Relaxed surfaces of AlF2 (Imma)

Miller indices refer to the conventional cell with roughly a = 5.0 Å, b = 12.7 Å, c = 5.0 Å. A slab's termination, or an adsorbate's site, needn't be the most stable one. Unless it was free, the lattice is the bulk crystal's, which may come from another functional.

A (301) slab (44 Al and 88 F atoms), relaxed in r2SCAN:
132
Lattice="10.2826 0 0 2.2469 10.034 0 0 0 31.3922" pbc="T T F"
F 3.165 2.147 6.218
F 7.915 8.088 7.398
F 1.47 3.345 7.602
F 3.474 0.187 7.738
Al 2.538 1.814 7.7
F 5.647 5 7.778
Al 9.044 6.736 7.931
F 12.04 8.98 8.023
Al 7.462 9.792 8.111
F 1.117 0.96 8.264
Al 10.511 4.439 8.32
F 7.747 6.008 8.907
F 9.009 1.213 9.206
F 3.266 2.291 9.249
F 7.245 3.454 9.221
Al 6.291 5.007 9.319
F 1.466 5.258 9.271
F 9.587 7.819 9.287
Al 2.248 9.951 9.3
F 3.783 8.848 9.59
F 5.465 6.709 9.671
Al 8.895 2.944 9.754
Al 3.794 7.126 9.777
F 4.853 4.126 10.037
F 11.556 8.934 10.502
F 0.672 0.792 10.792
Al 7.383 9.893 10.77
F 5.183 1.693 10.899
Al 3.874 2.9 10.896
F 2.457 3.965 10.984
F 10.753 6.468 11.037
Al 10.035 8.093 11.005
F 6.903 5.193 11.063
Al 2.103 5.728 11.086
F 9.164 9.651 11.077
F 8.496 7.218 11.535
F 2.816 1.714 11.799
Al 8.953 3.007 12.348
F 4.486 3.639 12.432
F 4.379 9.387 12.421
Al 1.299 0.97 12.482
Al 7.539 6.025 12.521
F 6.138 7.186 12.498
F 10.738 2.565 12.624
F 8.916 4.846 12.61
F 10.572 8.279 12.7
Al 6.119 8.983 12.89
F 10.111 0.115 13.123
F 6.523 4.895 13.528
Al 2.37 5.977 13.736
F 8.204 6.848 14.001
F 7.738 0.208 14.087
F 5.934 2.438 14.052
Al 5.047 4.01 14.094
F 4.132 5.571 14.082
F 2.367 7.792 14.087
Al 11.329 9.033 14.131
F 1.956 1.234 14.163
Al 7.683 2.011 14.404
F 3.58 3.156 14.736
F 10.301 7.927 15.143
Al 6.188 9.078 15.518
F 1.174 3.212 15.588
F 9.669 5.468 15.57
F 12.031 9.791 15.601
Al 2.545 2.038 15.696
Al 8.81 7.055 15.696
F 3.916 0.864 15.804
F 5.588 4.319 15.791
F 7.95 8.642 15.822
Al 1.148 5.032 15.874
F 7.318 6.183 16.249
F 1.509 0.92 16.656
Al 7.69 2.066 16.988
F 3.134 2.842 17.229
Al 0.043 0.066 17.298
F 9.439 1.638 17.34
F 7.634 3.868 17.306
Al 6.29 5.077 17.261
F 4.97 6.318 17.305
F 3.205 8.539 17.31
F 9.416 7.262 17.391
Al 4.967 8.134 17.657
F 11.096 9.215 17.865
F 5.261 3.962 18.269
Al 1.218 5.127 18.503
F 7.048 5.831 18.693
F 4.635 1.511 18.768
F 8.703 9.265 18.782
Al 3.791 3.107 18.91
F 11.482 6.924 18.894
Al 10.08 8.086 18.871
F 0.604 0.437 18.96
Al 6.42 1.069 19.044
F 2.958 4.724 18.971
F 2.274 2.362 19.594
F 9.124 6.893 19.857
F 8.456 4.459 20.315
Al 5.234 8.383 20.306
F 10.716 8.918 20.329
F 2.633 0.111 20.408
Al 7.585 6.017 20.387
F 6.866 7.642 20.355
Al 1.216 1.176 20.496
F 10.189 2.384 20.493
F 4.418 3.284 20.6
Al 10.236 4.217 20.622
F 6.064 5.176 20.891
F 2.484 9.985 21.356
Al 6.477 1.132 21.638
Al 3.543 6.984 21.615
F 1.871 7.401 21.721
F 3.554 5.263 21.802
F 1.824 1.786 22.143
Al 5.089 4.159 22.093
F 8.032 6.291 22.105
F 5.871 8.852 22.121
Al 11.329 9.104 22.073
F 8.128 0.622 22.172
F 6.364 2.863 22.187
F 9.873 8.103 22.485
F 3.973 3.116 23.129
Al 7.109 9.671 23.072
Al 10.157 4.318 23.281
F 5.58 5.13 23.369
Al 8.576 7.374 23.461
F 11.972 9.11 23.614
Al 2.552 2.262 23.692
F 1.616 3.889 23.654
F 3.62 0.731 23.79
F 9.704 6.022 23.995
F 1.925 1.929 25.175

A (130) slab (32 Al and 64 F atoms), relaxed in r2SCAN:
96
Lattice="5.0827 0 0 0 19.7922 0 0 0 26.9527" pbc="T T F"
F 2.29 13.333 6.545
F 4.767 3.334 6.554
Al 0.009 18.578 6.988
F 1.493 19.657 7.695
F 4.265 10.654 7.758
Al 2.683 13.814 8.038
Al 0.067 3.821 8.055
F 2.809 6.96 8.12
F 1.476 4.755 8.221
F 4.084 14.783 8.2
F 0.334 17.022 8.271
Al 3.074 19.662 8.55
Al 0.41 10.126 8.744
F 3.945 4.755 8.823
F 1.453 14.773 8.765
F 0.267 2.494 9.131
F 2.875 12.58 9.219
Al 2.504 5.868 9.342
Al 0.007 15.766 9.432
F 4.736 8.807 9.699
F 2.246 18.581 9.794
F 1 6.67 9.943
F 3.58 16.497 10.029
Al 4.006 1.72 10.246
Al 1.657 11.717 10.359
F 2.181 4.59 10.634
F 3.597 6.667 10.552
F 4.791 14.42 10.62
F 1.087 16.507 10.642
Al 5.04 7.623 11.032
Al 2.527 17.486 11.148
F 0.114 0.741 11.272
F 2.796 10.693 11.309
F 1.389 8.603 11.576
F 3.977 18.402 11.642
Al 3.291 3.691 11.801
Al 0.783 13.605 11.897
F 3.937 8.588 12.122
F 1.417 18.481 12.185
F 0.276 6.48 12.387
F 2.83 16.333 12.484
Al 2.492 9.516 12.672
Al 5.024 19.415 12.692
F 2.176 2.714 12.903
F 4.709 12.621 12.943
F 3.553 0.551 13.229
F 1.062 10.504 13.21
Al 4.164 5.542 13.411
Al 1.623 15.437 13.541
F 1.011 0.636 13.723
F 3.604 10.475 13.743
F 2.167 8.357 14.01
F 4.718 18.264 14.05
Al 2.483 1.563 14.261
Al 5.033 11.462 14.281
F 0.288 4.646 14.469
F 2.818 14.499 14.566
F 3.959 2.498 14.768
F 1.395 12.391 14.831
Al 3.325 7.373 15.056
Al 0.75 17.287 15.152
F 1.436 2.577 15.311
F 3.931 12.375 15.377
F 0.255 10.286 15.644
F 2.655 0.445 15.68
Al 5.068 3.492 15.805
Al 2.498 13.355 15.921
F 3.628 4.471 16.311
F 2.25 6.559 16.333
F 4.722 16.388 16.319
F 1.055 14.312 16.401
Al 4.198 9.261 16.594
Al 1.465 19.258 16.706
F 1.038 4.481 16.923
F 3.542 14.309 17.01
F 4.788 2.398 17.159
F 2.194 12.171 17.254
Al 2.548 5.212 17.521
Al 5.045 15.11 17.611
F 0.333 8.399 17.734
F 2.808 18.484 17.822
F 1.404 16.224 18.13
F 3.995 6.205 18.187
Al 2.951 10.852 18.209
Al 0.533 1.316 18.403
F 2.876 3.956 18.682
F 4.017 16.223 18.731
F 1.543 6.196 18.753
F 0.268 14.018 18.832
Al 0.142 7.164 18.914
Al 2.608 17.157 18.898
F 1.723 10.325 19.195
F 4.034 1.321 19.257
Al 2.551 2.4 19.965
F 4.831 7.646 20.407
F 2.226 17.645 20.399

A (150) slab (40 Al and 80 F atoms), relaxed in r2SCAN with the first 42 atoms held:
120
Lattice="5.0827 0 0 0 28.1844 0 0 0 25.3601" pbc="T T F"
F 3.812 12.17 10.6
F 1.271 26.262 10.6
Al 0 13.393 10.964
Al 2.541 27.485 10.964
F 3.812 0.523 11.328
F 1.271 14.615 11.328
F 2.205 10.349 11.403
F 4.746 24.442 11.403
Al 4.26 7.463 11.536
Al 1.719 21.555 11.536
F 1.271 0.31 11.744
F 2.205 4.576 11.669
F 3.812 14.402 11.744
F 4.746 18.668 11.669
Al 0 1.533 12.108
Al 2.541 15.625 12.108
F 3.812 2.755 12.472
F 0.336 12.581 12.547
F 1.271 16.847 12.472
F 2.878 26.674 12.547
Al 3.364 9.695 12.68
Al 0.822 23.787 12.68
F 0.336 6.808 12.813
F 2.878 20.9 12.813
F 1.271 2.542 12.888
F 3.812 16.634 12.888
Al 2.541 3.765 13.252
Al 0 17.857 13.252
F 3.812 4.987 13.616
F 1.271 19.079 13.616
F 4.746 0.721 13.691
F 2.205 14.814 13.691
Al 4.26 11.927 13.824
Al 1.719 26.019 13.824
F 1.271 4.774 14.032
F 2.205 9.04 13.957
F 3.812 18.866 14.032
F 4.746 23.132 13.957
Al 0 5.997 14.396
Al 2.541 20.089 14.396
F 3.812 7.219 14.76
F 1.271 21.312 14.76
F 2.56 5.807 6.431
F 0.106 19.839 6.495
F 4.557 9.573 7.081
F 2.132 23.746 7.07
Al 0.353 28.017 7.447
Al 2.414 6.703 7.775
F 1.218 7.889 7.831
Al 4.982 20.794 7.795
F 3.702 21.889 7.797
Al 2.934 0.946 7.899
F 0.553 3.46 8.094
Al 4.986 15.618 8.178
F 3.411 16.666 8.218
F 3.848 7.453 8.303
F 2.851 12.001 8.273
F 1.245 21.684 8.3
F 0.346 26.327 8.294
Al 4.99 9 8.577
Al 2.513 23.131 8.57
F 3.879 24.227 8.967
Al 4.346 3.055 9.094
F 1.167 10.14 9.081
F 2.058 5.783 9.206
Al 1.907 17.116 9.167
F 4.682 19.794 9.187
F 2.239 0.105 9.433
F 4.66 14.384 9.425
F 1.259 24.066 9.443
F 3.686 9.804 9.508
Al 2.505 11.184 9.691
Al 5.075 25.296 9.785
F 0.266 8.057 10.207
F 1.24 12.43 10.191
F 2.816 22.202 10.16
F 3.784 26.45 10.187
Al 3.351 5.197 10.406
Al 0.907 19.312 10.449
F 0.253 2.297 10.498
F 2.846 16.419 10.553
F 0.305 17.062 14.807
F 2.794 3 14.862
Al 3.449 14.169 14.911
Al 0.809 0.101 14.954
F 1.242 7.031 15.173
F 0.275 11.279 15.2
F 3.781 21.052 15.169
F 2.807 25.424 15.153
Al 2.534 8.186 15.575
Al 5.047 22.298 15.669
F 4.78 5.192 15.927
F 3.801 9.416 15.917
F 2.119 19.098 15.935
F 1.144 23.678 15.852
F 2.141 13.688 16.174
Al 4.449 16.366 16.194
F 4.6 27.699 16.154
Al 1.805 2.242 16.266
F 3.709 23.342 16.279
F 1.338 9.254 16.393
Al 5.055 10.351 16.791
Al 2.449 24.482 16.783
F 2.887 7.155 17.066
F 3.787 11.797 17.061
F 0.87 16.816 17.142
F 0.31 21.481 17.087
F 1.307 26.028 17.057
Al 2.445 17.864 17.182
F 3.094 1.838 17.267
Al 0.392 4.351 17.461
F 3.76 25.592 17.529
F 1.161 11.593 17.563
Al 2.44 12.688 17.565
Al 4.955 26.779 17.585
Al 2.894 5.465 17.913
F 4.674 9.736 18.29
F 2.015 23.909 18.279
F 2.647 13.642 18.865
F 0.019 27.675 18.929

A (121) slab (32 Al and 64 F atoms), relaxed in r2SCAN:
96
Lattice="7.3527 0 0 -0.0911 14.2823 0 0 0 26.1777" pbc="T T F"
F 1.146 0.031 6.928
F 1.1 7.172 6.928
Al 4.59 5.724 7.199
Al 4.545 12.865 7.199
F 5.943 6.918 7.523
F 5.897 14.06 7.523
F 5.889 4.197 7.66
F 5.844 11.338 7.66
F 7.258 2.035 8.068
F 7.212 9.176 8.068
Al 0.212 0.19 8.305
Al 0.167 7.332 8.305
Al 7.31 3.731 8.564
Al 7.265 10.872 8.564
F 0.324 5.469 8.724
F 0.279 12.61 8.724
F 1.674 3.448 9.02
F 1.628 10.589 9.02
F 1.751 0.403 9.349
F 1.706 7.544 9.349
Al 3.084 6.397 9.506
Al 3.038 13.538 9.506
F 6.608 0.36 9.889
F 6.562 7.501 9.889
F 6.649 3.477 10.147
F 6.603 10.618 10.147
F 4.148 3.393 10.511
F 4.102 10.534 10.511
F 4.137 0.324 10.596
Al 2.466 4.129 10.571
F 4.092 7.465 10.596
Al 2.42 11.27 10.571
F 5.546 5.462 11.187
F 5.5 12.603 11.187
Al 5.727 0.116 11.447
Al 5.681 7.257 11.447
Al 5.58 3.687 11.584
Al 5.534 10.828 11.584
F 5.727 1.895 11.822
F 5.681 9.036 11.822
F 7.274 6.999 12.244
F 7.229 14.14 12.244
Al 1.287 3.046 12.641
F 7.026 3.927 12.634
Al 1.241 10.187 12.641
F 6.98 11.069 12.634
F 4.506 3.947 12.972
F 4.461 11.088 12.972
F 4.866 7.046 13.072
F 4.82 14.187 13.072
F 2.381 7.005 13.567
F 2.336 14.146 13.567
Al 0.796 0.684 13.651
Al 0.75 7.825 13.651
F 2.165 3.939 13.958
F 2.12 11.08 13.958
F 3.779 1.923 14.245
F 3.734 9.064 14.245
Al 3.908 0.14 14.56
Al 3.824 3.708 14.645
Al 3.863 7.281 14.56
Al 3.778 10.849 14.645
F 3.95 5.505 14.898
F 3.904 12.646 14.898
F 5.489 3.47 15.288
F 5.443 10.611 15.288
F 5.353 0.415 15.607
F 5.308 7.556 15.607
Al 6.923 6.704 15.712
Al 6.878 13.846 15.712
F 2.902 0.418 16.042
F 2.857 7.559 16.042
F 3.121 3.455 16.244
F 3.075 10.596 16.244
F 0.575 3.421 16.446
F 0.529 10.563 16.446
Al 6.392 4.33 16.645
Al 6.347 11.471 16.645
F 0.395 0.279 17.22
F 1.984 5.523 17.156
F 0.35 7.42 17.22
F 1.938 12.664 17.156
Al 2.136 0.152 17.619
Al 2.09 7.294 17.619
Al 1.96 3.733 17.67
Al 1.915 10.875 17.67
F 2.078 1.928 17.913
F 2.033 9.069 17.913
F 3.442 3.959 18.69
F 3.396 11.1 18.69
F 0.804 4.053 18.861
F 3.036 6.99 18.935
F 0.759 11.194 18.861
F 2.991 14.132 18.935
Al 5.163 3.445 18.952
Al 5.118 10.586 18.952

A (251) slab (28 Al and 56 F atoms), relaxed in r2SCAN with the first 30 atoms held:
84
Lattice="10.2172 0 0 -3.9943 9.475 0 0 0 25.5729" pbc="T T F"
Al 1.877 2.305 10.708
F 5.138 3.696 10.771
F 8.591 0.03 10.968
F 6.634 1.654 11.135
F -0.471 6.391 11.135
Al 0.915 7.508 11.405
F -0.81 3.887 11.674
F 2.302 8.624 11.674
F 7.45 5.511 11.842
F 0.686 1.844 12.039
Al 3.947 3.235 12.102
Al 7.389 0.459 12.251
Al 6.836 7.158 12.401
F -0.12 8.549 12.464
F 3.333 4.882 12.661
F 8.481 1.769 12.828
F 1.376 6.506 12.828
Al -0.349 2.885 13.098
F 1.038 4.002 13.367
F 4.149 8.739 13.367
F 6.186 0.888 13.534
F 5.645 6.697 13.731
Al -1.311 8.088 13.795
Al 2.13 5.311 13.944
Al 5.572 2.535 14.093
F -1.384 3.926 14.157
F 2.069 0.26 14.354
F 0.111 1.883 14.521
F 3.223 6.621 14.521
Al 4.61 7.737 14.791
F -2.729 7.391 6.453
Al 4.766 4.911 7.123
F 1.184 3.827 7.298
Al 2.814 8.629 7.465
Al 8.661 1.241 7.634
F 1.122 9.25 7.67
F 2.896 1.312 7.806
F 5.924 6.206 8.06
Al -2.863 7.318 8.09
F 5.648 3.599 8.226
F -1.38 8.3 8.379
Al 0.49 3.01 8.565
F 7.257 1.686 8.722
F 3.638 5.137 8.726
Al 3.666 0.224 8.829
F 6.371 8.453 9.084
Al 3.296 6.782 9.2
F -0.433 4.494 9.261
F -2.246 6.234 9.368
F 4.802 1.503 9.505
Al 6.122 2.689 9.665
F 7.499 3.795 10.009
F 0.468 8.509 9.999
F 2.5 0.653 10.263
F 1.939 6.452 10.354
Al -1.557 5.047 10.525
Al 5.269 7.877 10.462
F 2.777 4.082 15.134
F 5.995 8.865 15.06
Al 7.399 4.011 15.349
F 1.007 5.907 15.284
F 7.666 5.677 15.52
Al 0.852 0.721 15.627
F 5.201 1.419 15.611
Al 0.275 7.49 15.731
F 3.484 8.904 15.673
F 1.929 1.942 16.26
F 4.996 6.952 16.347
Al 1.931 9.462 16.412
F 9.707 1.125 16.847
F -2.482 8.945 16.848
Al 2.604 3.58 16.885
F 5.941 4.399 16.877
Al 8.34 2.271 17.165
F 3.472 5.174 17.195
F -0.681 6.99 17.221
F 7.01 1.013 17.469
F 1.114 4.04 17.465
Al 5.124 5.703 17.614
F 3.797 2.739 17.689
F 6.865 6.556 17.931
Al -2.093 7.669 17.956
F 4.803 6.023 19.196
F -1.743 8.281 19.419

A (141) slab (20 Al and 40 F atoms), relaxed in r2SCAN:
60
Lattice="7.1413 0 0 -3.4769 9.6074 0 0 0 25.8023" pbc="T T F"
F 3.424 6.656 6.652
F -0.235 7.645 6.846
F 6.618 0.911 7.555
Al 3.303 1.561 8.336
Al 0.731 1.679 8.314
Al 3.494 6.931 8.263
Al -0.115 6.985 8.345
F -1.873 6.574 8.431
F 1.694 7.258 8.439
F 3.688 3.228 9.055
F 0.193 5.385 9.06
F -0.206 2.922 9.259
F 3.789 8.351 9.295
F 3.229 5.657 9.466
F -0.312 8.024 9.764
Al 0.684 9.515 10.159
F 1.735 3.942 10.549
Al 3.524 4.237 10.519
Al -0.037 4.259 10.47
F 5.319 4.556 10.475
Al 3.01 8.647 10.96
F 0.178 0.608 11.444
F 3.785 2.804 11.557
F 0.188 5.641 11.626
F 3.265 0.319 11.717
F -0.294 3.09 11.834
F 3.358 5.281 11.998
Al 4.156 6.855 12.538
F 5.314 1.306 12.899
Al -0.047 1.646 12.901
Al 3.524 1.646 12.901
F 1.733 1.987 12.903
Al -0.585 6.045 13.264
F 0.213 7.619 13.805
F 0.2 0.203 13.968
F 3.782 2.974 14.085
F 3.262 0.489 14.245
F 3.383 7.259 14.177
F -0.272 2.685 14.358
Al 0.56 4.253 14.842
F -1.749 8.345 15.327
Al 3.608 8.642 15.332
Al 0.046 8.664 15.283
F 1.836 8.958 15.253
Al 2.886 3.385 15.643
F 3.882 4.877 16.038
F 0.342 7.243 16.336
F 0.112 0.371 16.543
F -0.219 4.55 16.507
F 3.36 0.065 16.748
F 3.378 7.516 16.742
F 1.877 5.643 17.363
F -1.698 6.327 17.372
Al 6.316 1.614 17.488
Al 3.745 1.732 17.467
Al 3.685 5.916 17.458
Al 0.077 5.97 17.539
F 0.43 2.382 18.247
F 3.806 5.255 18.957
F 0.147 6.245 19.15

A (143) slab (32 Al and 64 F atoms), relaxed in r2SCAN with the first 36 atoms held:
96
Lattice="7.3527 0 0 3.3769 15.5212 0 0 0 25.3037" pbc="T T F"
Al 2.457 9.527 10.529
Al 3.003 12.134 10.571
F 5.766 6.906 10.654
F 2.191 1.298 10.758
F 8.7 12.874 10.912
F 6.19 12.51 11.164
Al 3.862 0.824 11.268
Al 5.55 8.585 11.268
F 4.91 4.66 11.372
F 2.401 4.296 11.624
F 5.533 0.35 11.778
F 5.335 10.264 11.882
Al 8.098 5.036 11.965
Al 8.644 7.642 12.007
F 4.055 2.414 12.09
F 3.857 12.328 12.194
F 6.989 8.382 12.348
F 4.479 8.018 12.6
Al 3.839 4.093 12.704
Al 5.528 11.854 12.704
F 3.199 0.169 12.808
F 4.066 15.326 13.06
F 7.199 11.38 13.214
F 3.624 5.772 13.318
Al 6.387 0.544 13.401
Al 6.933 3.151 13.443
F 5.721 13.444 13.526
F 2.145 7.836 13.63
F 5.278 3.89 13.784
F 2.768 3.526 14.036
Al 3.816 7.362 14.14
Al 5.505 15.123 14.14
F 4.865 11.198 14.244
F 9.708 10.834 14.496
F 5.488 6.889 14.65
F 1.912 1.281 14.754
Al 8.947 14.314 6.765
F 6.577 10.484 7.151
F 4.224 2.253 7.346
F 6.861 2.769 7.313
F 3.355 13.732 7.401
Al 7.859 6.504 7.45
F 7.326 8.165 7.633
F 5.93 0.384 7.866
Al 2.611 2.628 7.977
Al 2.612 5.234 8.129
F 6.371 5.919 8.281
Al 5.763 2.06 8.395
Al 7.36 9.817 8.434
F 8.333 13.628 8.512
F 5.825 13.209 8.746
F 9.052 9.434 8.807
Al 4.135 13.844 8.99
F 5.334 3.714 9.091
F 4.002 5.843 9.111
F 1.49 6.329 9.066
Al 1.214 0.854 9.257
F 7.512 11.349 9.331
F 4.524 1.51 9.728
F 7.083 1.794 9.669
Al 5.61 5.298 9.815
Al 7.277 13.082 9.81
F 6.541 9.141 9.85
F 4.099 8.761 10.195
F 7.238 4.769 10.373
F 7.024 14.762 10.448
Al 8.174 11.79 14.735
F 4.161 8.921 14.834
Al 8.69 14.289 14.895
F 7.728 5.849 15.145
F 7.769 3.228 15.169
F 6.973 14.947 15.206
Al 2.115 2.856 15.54
F 4.478 14.567 15.489
F 2.921 6.853 15.631
Al 3.725 10.449 15.639
F 3.87 2.484 16.047
F 2.366 4.585 16.172
Al 6.329 6.341 16.22
F 3.402 12.109 16.347
F 9.601 14.298 16.49
Al 1.538 6.189 16.552
F 5.249 10.349 16.615
F 7.639 7.57 16.672
F 2.733 9.653 16.747
Al 6.682 11.401 16.818
Al 3.953 13.664 16.908
F 5.63 12.891 16.962
F 1.938 2.435 17.31
F 7.572 5.372 17.437
Al 4.256 5.238 17.581
Al 3.68 2.715 17.837
F 2.753 6.217 17.932
F 7.18 11.126 18.368
F 4.01 14.347 18.394
F 4.209 1.44 18.709
